Relaxed surfaces of PtTi4O10 (I41/a)

Miller indices refer to the conventional cell with roughly a = 8.5 Å, c = 9.7 Å. A slab's termination, or an adsorbate's site, needn't be the most stable one. Unless it was free, the lattice is the bulk crystal's, which may come from another functional.

A (121) slab with H2O added as an adsorbate (2 H, 61 O, 6 Pt and 24 Ti atoms), relaxed in r2SCAN+U with the first 30 atoms held:
93
Lattice="7.7032 0 0 -1.1255 12.7574 0 0 0 24.2851" pbc="T T F"
O 4.763 3.282 6.085
O -0.086 5.873 6.095
O 1.798 0.764 6.235
O 2.7 8.394 6.22
O 5.621 11.048 6.215
O 6.742 1.056 6.901
O 1.929 3.553 6.863
O 2.782 11.273 6.904
O 4.759 6.086 7.018
O -0.028 8.755 6.987
Ti 0.807 2.013 7.135
Ti 3.726 4.393 7.067
Pt 6.422 7.187 7.066
Ti 1.722 9.615 7.116
Ti 4.523 12.159 7.12
Ti 0.658 5.026 7.445
O 2.392 5.931 7.492
O 5.158 8.579 7.451
O 4.275 0.879 7.599
O 7.229 3.46 7.599
Ti 3.451 7.442 7.626
Ti 6.453 10.164 7.62
O 0.376 11.101 7.58
Ti 1.536 12.663 7.586
Pt 5.535 2.415 7.722
O -0.386 6.228 8.5
O 1.462 1.271 8.642
O 4.303 3.743 8.646
O 2.364 8.885 8.612
O 5.184 11.413 8.608
O 3.805 7.165 9.639
O 6.679 9.7 9.624
O 1.91 12.237 9.644
O 5.894 2.031 9.713
O 1.052 4.644 9.692
Pt 1.838 0.838 10.54
Ti -0.155 5.878 10.549
Ti 4.717 3.355 10.643
O 5.844 4.958 10.582
O 1.006 7.472 10.61
Ti 2.668 8.556 10.557
O 3.842 10.059 10.614
Ti 5.576 10.948 10.584
O -0.979 12.532 10.605
O 3.076 2.389 10.67
Ti 4.577 6.367 11.124
O 6.226 7.316 11.128
Ti 6.614 1.174 11.225
O 0.585 2.235 11.195
Ti 1.748 3.829 11.202
O 3.443 4.765 11.188
O 1.452 9.933 11.226
Ti 2.611 11.521 11.217
O 4.324 12.429 11.156
Pt -0.242 8.864 11.307
O 3.448 7.728 12.047
O 5.479 2.554 12.133
O 0.516 5.038 12.065
O 2.624 0.014 12.188
O 6.242 10.226 12.163
O 4.968 5.972 13.144
O 6.917 0.848 13.173
O 0.114 8.465 13.243
O 3 11.105 13.179
O 1.937 3.443 13.262
O 2.008 6.305 13.98
Pt 3.734 7.328 14.022
Ti 5.82 2.288 14.157
Ti 0.885 4.754 14.203
Ti 6.66 9.795 14.221
O 0.088 11.393 14.221
Ti 1.711 12.336 14.173
O 4.11 1.182 14.34
O 6.849 3.831 14.253
O 5.018 8.845 14.25
Ti 7.565 0.116 14.667
Pt 2.844 2.579 14.74
Ti 5.531 5.345 14.73
Ti 3.663 10.352 14.663
O 1.607 0.99 14.806
O 4.514 3.658 14.812
Ti 0.811 7.703 14.84
O 2.555 8.708 14.835
O -0.383 6.173 14.947
O 5.388 11.228 14.883
O 6.589 1.357 15.559
O 1.655 3.977 15.609
O -0.217 8.991 15.625
O 2.55 11.451 15.573
O 4.394 6.435 15.706
H 2.704 6.792 16.553
O 1.735 6.887 16.687
H 1.444 5.982 16.871

A (121) slab with H2O added as an adsorbate (2 H, 61 O, 6 Pt and 24 Ti atoms), relaxed in r2SCAN+U with the first 30 atoms held:
93
Lattice="7.7032 0 0 -1.1255 12.7574 0 0 0 24.2851" pbc="T T F"
O 4.763 3.282 6.085
O -0.086 5.873 6.095
O 1.798 0.764 6.235
O 2.7 8.394 6.22
O 5.621 11.048 6.215
O 6.742 1.056 6.901
O 1.929 3.553 6.863
O 2.782 11.273 6.904
O 4.759 6.086 7.018
O -0.028 8.755 6.987
Ti 0.807 2.013 7.135
Ti 3.726 4.393 7.067
Pt 6.422 7.187 7.066
Ti 1.722 9.615 7.116
Ti 4.523 12.159 7.12
Ti 0.658 5.026 7.445
O 2.392 5.931 7.492
O 5.158 8.579 7.451
O 4.275 0.879 7.599
O 7.229 3.46 7.599
Ti 3.451 7.442 7.626
Ti 6.453 10.164 7.62
O 0.376 11.101 7.58
Ti 1.536 12.663 7.586
Pt 5.535 2.415 7.722
O -0.386 6.228 8.5
O 1.462 1.271 8.642
O 4.303 3.743 8.646
O 2.364 8.885 8.612
O 5.184 11.413 8.608
O 6.66 9.71 9.598
O 1.913 12.24 9.641
O 5.902 2.011 9.71
O 3.797 7.155 9.654
O 1.048 4.627 9.761
Pt 1.836 0.837 10.538
Ti 4.682 3.368 10.612
O 5.847 4.948 10.593
Ti -0.119 5.826 10.562
O 0.999 7.467 10.571
Ti 2.671 8.513 10.56
O 3.841 10.042 10.629
Ti 5.547 10.952 10.578
O -0.988 12.537 10.588
O 3.094 2.363 10.705
Ti 4.607 6.369 11.148
O 6.199 7.337 11.102
Ti 6.627 1.169 11.21
O 0.591 2.226 11.227
O 3.452 4.748 11.215
Pt -0.253 8.863 11.238
O 1.442 9.922 11.182
Ti 2.589 11.494 11.208
O 4.321 12.421 11.193
Ti 1.754 3.815 11.377
O 5.516 2.574 12.122
O 0.524 5.084 12.131
O 3.395 7.681 12.08
O 6.258 10.224 12.138
O 1.439 12.71 12.173
O 0.122 8.436 13.14
O 6.971 0.869 13.219
O 5.011 5.976 13.162
O 2.961 11.068 13.184
O 2.026 3.413 13.297
Ti 5.716 2.347 14.032
O 4.092 1.17 14.109
Pt 3.766 7.305 14.067
O 2.076 6.245 14.187
O 5.007 8.866 14.191
Ti 6.635 9.818 14.189
O 0.033 11.442 14.179
Ti 1.754 12.416 14.161
O 6.9 3.738 14.295
Ti 0.971 4.628 14.327
Ti 0.784 7.68 14.638
Ti 7.595 0.067 14.667
Ti 5.596 5.343 14.75
Ti 3.616 10.324 14.665
O 4.525 3.654 14.794
O -0.32 6.138 14.924
O 2.545 8.665 14.88
O 5.372 11.217 14.899
O 1.588 0.955 14.99
Pt 2.875 2.529 14.976
O -0.196 8.963 15.53
O 6.381 1.264 15.649
O 2.548 11.489 15.565
O 4.554 6.458 15.711
O 1.642 3.885 15.776
H 5.596 1.143 16.223
O 3.693 1.886 16.653
H 3.092 1.215 17.006

A (121) slab with H2O added as an adsorbate (2 H, 61 O, 6 Pt and 24 Ti atoms), relaxed in r2SCAN+U with the first 30 atoms held:
93
Lattice="7.7032 0 0 -1.1255 12.7574 0 0 0 24.2851" pbc="T T F"
O 4.763 3.282 6.085
O -0.086 5.873 6.095
O 1.798 0.764 6.235
O 2.7 8.394 6.22
O 5.621 11.048 6.215
O 6.742 1.056 6.901
O 1.929 3.553 6.863
O 2.782 11.273 6.904
O 4.759 6.086 7.018
O -0.028 8.755 6.987
Ti 0.807 2.013 7.135
Ti 3.726 4.393 7.067
Pt 6.422 7.187 7.066
Ti 1.722 9.615 7.116
Ti 4.523 12.159 7.12
Ti 0.658 5.026 7.445
O 2.392 5.931 7.492
O 5.158 8.579 7.451
O 4.275 0.879 7.599
O 7.229 3.46 7.599
Ti 3.451 7.442 7.626
Ti 6.453 10.164 7.62
O 0.376 11.101 7.58
Ti 1.536 12.663 7.586
Pt 5.535 2.415 7.722
O -0.386 6.228 8.5
O 1.462 1.271 8.642
O 4.303 3.743 8.646
O 2.364 8.885 8.612
O 5.184 11.413 8.608
O 6.657 9.706 9.601
O 1.91 12.24 9.639
O 5.903 2.016 9.704
O 3.797 7.157 9.659
O 1.051 4.623 9.764
Pt 1.832 0.837 10.533
Ti 4.7 3.358 10.627
O 5.849 4.955 10.603
Ti -0.131 5.837 10.578
O 0.991 7.466 10.58
Ti 2.668 8.519 10.562
O 3.84 10.043 10.627
Ti 5.556 10.961 10.579
O -0.99 12.538 10.58
O 3.088 2.37 10.704
O 6.205 7.327 11.12
Ti 6.618 1.177 11.217
O 0.597 2.228 11.235
O 3.451 4.75 11.215
Ti 4.591 6.369 11.157
Pt -0.257 8.867 11.248
O 1.439 9.925 11.178
Ti 2.599 11.49 11.2
O 4.316 12.423 11.178
Ti 1.757 3.82 11.333
O 5.522 2.576 12.108
O 0.548 5.069 12.134
O 3.387 7.69 12.082
O 6.256 10.233 12.143
O 1.432 12.709 12.161
O 6.939 0.853 13.188
O 4.974 5.985 13.17
O 0.117 8.452 13.152
O 2.947 11.068 13.182
O 2.04 3.425 13.357
O 4.061 1.202 14.092
Ti 5.763 2.295 14.088
Pt 3.747 7.328 14.082
Ti 1.693 12.4 14.11
O 2.055 6.264 14.21
O 4.985 8.893 14.202
Ti 6.626 9.849 14.203
O 0.045 11.432 14.213
O 6.878 3.78 14.281
Ti 0.933 4.663 14.346
Ti 7.516 0.135 14.709
Ti 5.568 5.342 14.748
Ti 0.767 7.705 14.656
Ti 3.602 10.358 14.682
O 1.583 0.972 14.942
Pt 2.85 2.549 14.94
O 4.529 3.643 14.856
O -0.344 6.16 14.938
O 2.531 8.691 14.903
O 5.357 11.23 14.906
O -0.222 8.974 15.549
O 6.412 1.31 15.576
O 2.548 11.556 15.57
O 4.533 6.468 15.719
O 1.614 3.889 15.78
H 4.638 1.62 16.526
H 3.367 0.779 16.719
O 3.671 1.705 16.693

A (121) slab with NH3 added as an adsorbate (3 H, 1 N, 60 O, 6 Pt and 24 Ti atoms), relaxed in r2SCAN+U with the first 30 atoms held:
94
Lattice="7.7032 0 0 -1.1255 12.7574 0 0 0 24.2851" pbc="T T F"
O 4.763 3.282 6.085
O -0.086 5.873 6.095
O 1.798 0.764 6.235
O 2.7 8.394 6.22
O 5.621 11.048 6.215
O 6.742 1.056 6.901
O 1.929 3.553 6.863
O 2.782 11.273 6.904
O 4.759 6.086 7.018
O -0.028 8.755 6.987
Ti 0.807 2.013 7.135
Ti 3.726 4.393 7.067
Pt 6.422 7.187 7.066
Ti 1.722 9.615 7.116
Ti 4.523 12.159 7.12
Ti 0.658 5.026 7.445
O 2.392 5.931 7.492
O 5.158 8.579 7.451
O 4.275 0.879 7.599
O 7.229 3.46 7.599
Ti 3.451 7.442 7.626
Ti 6.453 10.164 7.62
O 0.376 11.101 7.58
Ti 1.536 12.663 7.586
Pt 5.535 2.415 7.722
O -0.386 6.228 8.5
O 1.462 1.271 8.642
O 4.303 3.743 8.646
O 2.364 8.885 8.612
O 5.184 11.413 8.608
O 3.805 7.167 9.644
O 6.675 9.698 9.617
O 1.91 12.237 9.639
O 5.898 2.031 9.711
O 1.049 4.641 9.695
Pt 1.84 0.837 10.54
Ti 4.718 3.352 10.643
O 5.85 4.954 10.59
Ti -0.152 5.876 10.557
O 1.005 7.472 10.605
Ti 2.668 8.545 10.56
O 3.843 10.052 10.617
Ti 5.577 10.946 10.58
O -0.977 12.53 10.6
O 3.079 2.385 10.673
Ti 4.58 6.365 11.128
O 6.225 7.317 11.131
O 4.324 12.427 11.148
Ti 6.616 1.169 11.218
O 0.589 2.233 11.202
Ti 1.748 3.83 11.203
O 3.446 4.76 11.181
O 1.451 9.933 11.216
Ti 2.612 11.514 11.207
Pt -0.242 8.866 11.298
O 5.484 2.546 12.134
O 0.536 5.048 12.074
O 3.431 7.709 12.059
O 2.628 0.008 12.186
O 6.246 10.229 12.158
O 4.965 5.957 13.137
O 6.922 0.832 13.168
O 0.124 8.463 13.227
O 3.005 11.097 13.169
O 1.963 3.451 13.266
Pt 3.748 7.314 14.039
O 2.029 6.282 14.07
Ti 5.832 2.27 14.153
Ti 0.903 4.717 14.24
O 5.026 8.835 14.226
Ti 6.671 9.782 14.211
O 0.096 11.376 14.216
Ti 1.719 12.316 14.166
O 4.124 1.153 14.342
O 6.872 3.8 14.262
Ti 3.673 10.337 14.645
Ti 7.572 0.096 14.658
Pt 2.857 2.548 14.728
Ti 5.542 5.322 14.713
O 1.615 0.968 14.802
O 4.525 3.634 14.798
Ti 0.807 7.673 14.827
O 2.571 8.703 14.837
O -0.379 6.155 14.923
O 5.398 11.212 14.884
O 6.597 1.332 15.558
O 1.663 3.917 15.63
O -0.221 8.979 15.622
O 2.558 11.427 15.568
O 4.46 6.424 15.706
H 2.585 6.744 16.711
N 1.612 7.037 16.825
H 1.111 6.257 17.236
H 1.585 7.812 17.477

A (121) slab with NH3 added as an adsorbate (3 H, 1 N, 60 O, 6 Pt and 24 Ti atoms), relaxed in r2SCAN+U with the first 30 atoms held:
94
Lattice="7.7032 0 0 -1.1255 12.7574 0 0 0 24.2851" pbc="T T F"
O 4.763 3.282 6.085
O -0.086 5.873 6.095
O 1.798 0.764 6.235
O 2.7 8.394 6.22
O 5.621 11.048 6.215
O 6.742 1.056 6.901
O 1.929 3.553 6.863
O 2.782 11.273 6.904
O 4.759 6.086 7.018
O -0.028 8.755 6.987
Ti 0.807 2.013 7.135
Ti 3.726 4.393 7.067
Pt 6.422 7.187 7.066
Ti 1.722 9.615 7.116
Ti 4.523 12.159 7.12
Ti 0.658 5.026 7.445
O 2.392 5.931 7.492
O 5.158 8.579 7.451
O 4.275 0.879 7.599
O 7.229 3.46 7.599
Ti 3.451 7.442 7.626
Ti 6.453 10.164 7.62
O 0.376 11.101 7.58
Ti 1.536 12.663 7.586
Pt 5.535 2.415 7.722
O -0.386 6.228 8.5
O 1.462 1.271 8.642
O 4.303 3.743 8.646
O 2.364 8.885 8.612
O 5.184 11.413 8.608
O 3.801 7.163 9.641
O 6.664 9.714 9.59
O 5.895 2.024 9.714
O 1.042 4.634 9.703
O 1.923 12.235 9.669
Pt 1.845 0.837 10.543
Ti 4.714 3.345 10.648
O 5.848 4.948 10.6
Ti -0.154 5.87 10.556
O 0.995 7.473 10.555
Ti 2.671 8.543 10.556
O 3.852 10.036 10.644
Ti 5.556 10.968 10.57
O -0.98 12.537 10.591
O 3.081 2.385 10.689
Ti 4.575 6.359 11.124
O 6.208 7.327 11.086
Ti 6.626 1.177 11.223
O 0.591 2.239 11.21
Ti 1.741 3.84 11.224
O 3.444 4.759 11.183
Pt -0.251 8.87 11.227
O 1.445 9.928 11.196
O 4.328 12.419 11.179
Ti 2.611 11.504 11.265
O 5.488 2.546 12.14
O 0.547 5.077 12.08
O 3.375 7.659 12.06
O 6.276 10.238 12.128
O 2.626 0.011 12.194
O 4.986 5.974 13.141
O 0.115 8.422 13.12
O 6.942 0.845 13.168
O 2.976 11.058 13.243
O 1.972 3.483 13.289
Pt 3.736 7.301 14.04
O 5 8.84 14.111
Ti 5.836 2.266 14.16
O 2.049 6.245 14.2
Ti 6.607 9.816 14.152
O 0.095 11.36 14.206
Ti 1.739 12.271 14.176
O 4.137 1.138 14.347
O 6.884 3.792 14.291
Ti 0.922 4.678 14.339
Ti 0.756 7.699 14.629
Ti 7.596 0.107 14.653
Pt 2.868 2.522 14.722
Ti 5.555 5.324 14.718
O 1.624 0.955 14.8
O 4.528 3.635 14.784
O 2.5 8.647 14.842
Ti 3.66 10.287 14.823
O -0.358 6.151 14.932
O 5.401 11.209 14.864
O -0.26 8.937 15.531
O 6.598 1.314 15.562
O 2.522 11.447 15.636
O 1.658 3.828 15.694
O 4.524 6.476 15.706
H 4.472 8.454 16.727
N 4.248 9.445 16.839
H 5.053 9.896 17.258
H 3.468 9.527 17.483

A (121) slab with NH3 added as an adsorbate (3 H, 1 N, 60 O, 6 Pt and 24 Ti atoms), relaxed in r2SCAN+U with the first 30 atoms held:
94
Lattice="7.7032 0 0 -1.1255 12.7574 0 0 0 24.2851" pbc="T T F"
O 4.763 3.282 6.085
O -0.086 5.873 6.095
O 1.798 0.764 6.235
O 2.7 8.394 6.22
O 5.621 11.048 6.215
O 6.742 1.056 6.901
O 1.929 3.553 6.863
O 2.782 11.273 6.904
O 4.759 6.086 7.018
O -0.028 8.755 6.987
Ti 0.807 2.013 7.135
Ti 3.726 4.393 7.067
Pt 6.422 7.187 7.066
Ti 1.722 9.615 7.116
Ti 4.523 12.159 7.12
Ti 0.658 5.026 7.445
O 2.392 5.931 7.492
O 5.158 8.579 7.451
O 4.275 0.879 7.599
O 7.229 3.46 7.599
Ti 3.451 7.442 7.626
Ti 6.453 10.164 7.62
O 0.376 11.101 7.58
Ti 1.536 12.663 7.586
Pt 5.535 2.415 7.722
O -0.386 6.228 8.5
O 1.462 1.271 8.642
O 4.303 3.743 8.646
O 2.364 8.885 8.612
O 5.184 11.413 8.608
O 6.661 9.711 9.598
O 1.913 12.241 9.641
O 5.902 2.008 9.71
O 3.795 7.154 9.655
O 1.043 4.628 9.757
Pt 1.834 0.836 10.538
Ti 4.677 3.367 10.611
O 5.845 4.946 10.592
Ti -0.117 5.825 10.56
O 0.999 7.469 10.566
Ti 2.671 8.508 10.562
O 3.841 10.04 10.63
Ti 5.547 10.951 10.58
O -0.989 12.535 10.591
O 3.094 2.36 10.7
Ti 4.611 6.366 11.145
O 6.195 7.341 11.1
Ti 6.625 1.168 11.209
O 0.589 2.225 11.227
O 3.451 4.746 11.213
Pt -0.253 8.862 11.236
O 1.442 9.921 11.182
Ti 2.589 11.491 11.205
O 4.32 12.419 11.194
Ti 1.751 3.816 11.384
O 5.516 2.57 12.122
O 0.522 5.095 12.129
O 3.393 7.676 12.085
O 6.257 10.22 12.141
O 1.437 12.707 12.173
O 0.124 8.429 13.136
O 6.972 0.864 13.228
O 5.016 5.968 13.159
O 2.957 11.064 13.183
O 2.026 3.421 13.284
Ti 5.733 2.337 14.03
O 4.098 1.15 14.113
Pt 3.772 7.295 14.069
O 2.085 6.23 14.199
O 5.008 8.86 14.193
Ti 6.635 9.815 14.19
O 0.026 11.44 14.187
Ti 1.747 12.407 14.151
O 6.917 3.729 14.295
Ti 0.997 4.607 14.34
Ti 0.788 7.672 14.631
Ti 7.585 0.07 14.687
Ti 5.613 5.334 14.74
Ti 3.614 10.321 14.665
O 4.544 3.641 14.816
O -0.307 6.126 14.928
O 2.548 8.653 14.88
O 5.369 11.209 14.904
O 1.594 0.944 15.004
Pt 2.896 2.505 15.003
O -0.193 8.951 15.528
O 2.54 11.476 15.565
O 6.374 1.263 15.656
O 4.569 6.443 15.711
O 1.67 3.873 15.803
H 5.554 1.248 16.226
N 3.749 1.817 16.691
H 3.182 1.023 16.989
H 3.571 2.544 17.383

A (121) slab with NH3 added as an adsorbate (3 H, 1 N, 60 O, 6 Pt and 24 Ti atoms), relaxed in r2SCAN+U with the first 30 atoms held:
94
Lattice="7.7032 0 0 -1.1255 12.7574 0 0 0 24.2851" pbc="T T F"
O 4.763 3.282 6.085
O -0.086 5.873 6.095
O 1.798 0.764 6.235
O 2.7 8.394 6.22
O 5.621 11.048 6.215
O 6.742 1.056 6.901
O 1.929 3.553 6.863
O 2.782 11.273 6.904
O 4.759 6.086 7.018
O -0.028 8.755 6.987
Ti 0.807 2.013 7.135
Ti 3.726 4.393 7.067
Pt 6.422 7.187 7.066
Ti 1.722 9.615 7.116
Ti 4.523 12.159 7.12
Ti 0.658 5.026 7.445
O 2.392 5.931 7.492
O 5.158 8.579 7.451
O 4.275 0.879 7.599
O 7.229 3.46 7.599
Ti 3.451 7.442 7.626
Ti 6.453 10.164 7.62
O 0.376 11.101 7.58
Ti 1.536 12.663 7.586
Pt 5.535 2.415 7.722
O -0.386 6.228 8.5
O 1.462 1.271 8.642
O 4.303 3.743 8.646
O 2.364 8.885 8.612
O 5.184 11.413 8.608
O 6.659 9.707 9.6
O 1.91 12.24 9.638
O 5.903 2.017 9.705
O 3.798 7.158 9.655
O 1.048 4.625 9.763
Pt 1.834 0.837 10.535
Ti 4.7 3.357 10.631
O 5.851 4.951 10.6
Ti -0.124 5.833 10.572
O 0.996 7.468 10.574
Ti 2.672 8.517 10.562
O 3.843 10.041 10.628
Ti 5.559 10.96 10.579
O -0.988 12.536 10.584
O 3.087 2.37 10.7
Ti 4.599 6.366 11.147
O 6.204 7.331 11.114
Ti 6.617 1.179 11.214
O 0.595 2.226 11.234
O 3.452 4.75 11.208
Pt -0.253 8.866 11.243
O 1.443 9.924 11.18
Ti 2.601 11.492 11.196
O 4.317 12.422 11.171
Ti 1.762 3.816 11.346
O 5.515 2.568 12.117
O 0.543 5.078 12.134
O 3.392 7.684 12.083
O 6.261 10.23 12.145
O 1.446 12.715 12.167
O 0.127 8.444 13.144
O 6.933 0.84 13.183
O 4.984 5.969 13.158
O 2.963 11.067 13.178
O 2.049 3.425 13.322
O 4.077 1.189 14.143
Ti 5.775 2.276 14.104
Pt 3.762 7.311 14.076
Ti 1.713 12.385 14.12
O 2.071 6.246 14.206
O 5.003 8.872 14.199
Ti 6.639 9.835 14.198
O 0.064 11.417 14.215
O 6.889 3.769 14.275
Ti 0.949 4.645 14.317
Ti 0.781 7.691 14.642
Ti 7.532 0.118 14.694
Ti 5.586 5.33 14.731
Ti 3.618 10.339 14.669
O 1.591 0.962 14.937
O 4.544 3.637 14.882
O -0.328 6.147 14.923
O 2.546 8.672 14.895
O 5.372 11.214 14.904
Pt 2.852 2.548 14.961
O -0.205 8.956 15.544
O 6.469 1.307 15.578
O 2.556 11.514 15.569
O 4.551 6.45 15.716
O 1.611 3.892 15.788
H 4.575 1.691 16.668
N 3.559 1.805 16.731
H 3.152 0.886 16.898
H 3.316 2.438 17.487

A (121) slab (60 O, 6 Pt and 24 Ti atoms), relaxed in r2SCAN+U with the first 30 atoms held:
90
Lattice="7.7032 0 0 -1.1255 12.7574 0 0 0 24.2851" pbc="T T F"
O 4.763 3.282 6.085
O -0.086 5.873 6.095
O 1.798 0.764 6.235
O 2.7 8.394 6.22
O 5.621 11.048 6.215
O 6.742 1.056 6.901
O 1.929 3.553 6.863
O 2.782 11.273 6.904
O 4.759 6.086 7.018
O -0.028 8.755 6.987
Ti 0.807 2.013 7.135
Ti 3.726 4.393 7.067
Pt 6.422 7.187 7.066
Ti 1.722 9.615 7.116
Ti 4.523 12.159 7.12
Ti 0.658 5.026 7.445
O 2.392 5.931 7.492
O 5.158 8.579 7.451
O 4.275 0.879 7.599
O 7.229 3.46 7.599
Ti 3.451 7.442 7.626
Ti 6.453 10.164 7.62
O 0.376 11.101 7.58
Ti 1.536 12.663 7.586
Pt 5.535 2.415 7.722
O -0.386 6.228 8.5
O 1.462 1.271 8.642
O 4.303 3.743 8.646
O 2.364 8.885 8.612
O 5.184 11.413 8.608
O 3.801 7.163 9.648
O 6.664 9.708 9.599
O 1.914 12.239 9.641
O 5.899 2.026 9.714
O 1.044 4.633 9.704
Pt 1.843 0.838 10.543
Ti 4.718 3.346 10.646
O 5.85 4.948 10.601
Ti -0.152 5.867 10.56
O 0.999 7.475 10.569
Ti 2.675 8.534 10.56
O 3.847 10.042 10.627
Ti 5.564 10.959 10.58
O -0.977 12.532 10.599
O 3.082 2.384 10.687
Ti 4.578 6.36 11.14
O 6.215 7.322 11.099
Ti 6.621 1.173 11.227
O 0.593 2.232 11.217
Ti 1.745 3.839 11.225
O 3.447 4.759 11.184
Pt -0.25 8.869 11.244
O 1.444 9.932 11.188
Ti 2.606 11.505 11.207
O 4.324 12.422 11.159
O 5.495 2.544 12.138
O 0.55 5.073 12.081
O 3.398 7.68 12.072
O 6.257 10.225 12.145
O 2.631 -0.001 12.187
O 4.993 5.964 13.14
O 0.131 8.436 13.145
O 6.933 0.822 13.175
O 2.986 11.052 13.179
O 1.98 3.477 13.286
Pt 3.761 7.292 14.064
Ti 5.844 2.265 14.161
O 2.067 6.247 14.186
O 5.021 8.829 14.188
Ti 6.636 9.802 14.2
O 0.091 11.364 14.207
Ti 1.718 12.301 14.167
O 4.138 1.128 14.335
O 6.904 3.776 14.292
Ti 0.934 4.681 14.338
Ti 7.575 0.092 14.671
Pt 2.874 2.52 14.721
Ti 5.57 5.314 14.72
Ti 0.786 7.694 14.651
Ti 3.648 10.305 14.666
O 1.621 0.952 14.8
O 4.537 3.622 14.77
O -0.336 6.154 14.923
O 2.554 8.651 14.886
O 5.388 11.192 14.882
O 6.596 1.314 15.567
O -0.205 8.942 15.551
O 2.549 11.416 15.572
O 1.678 3.835 15.689
O 4.533 6.426 15.702
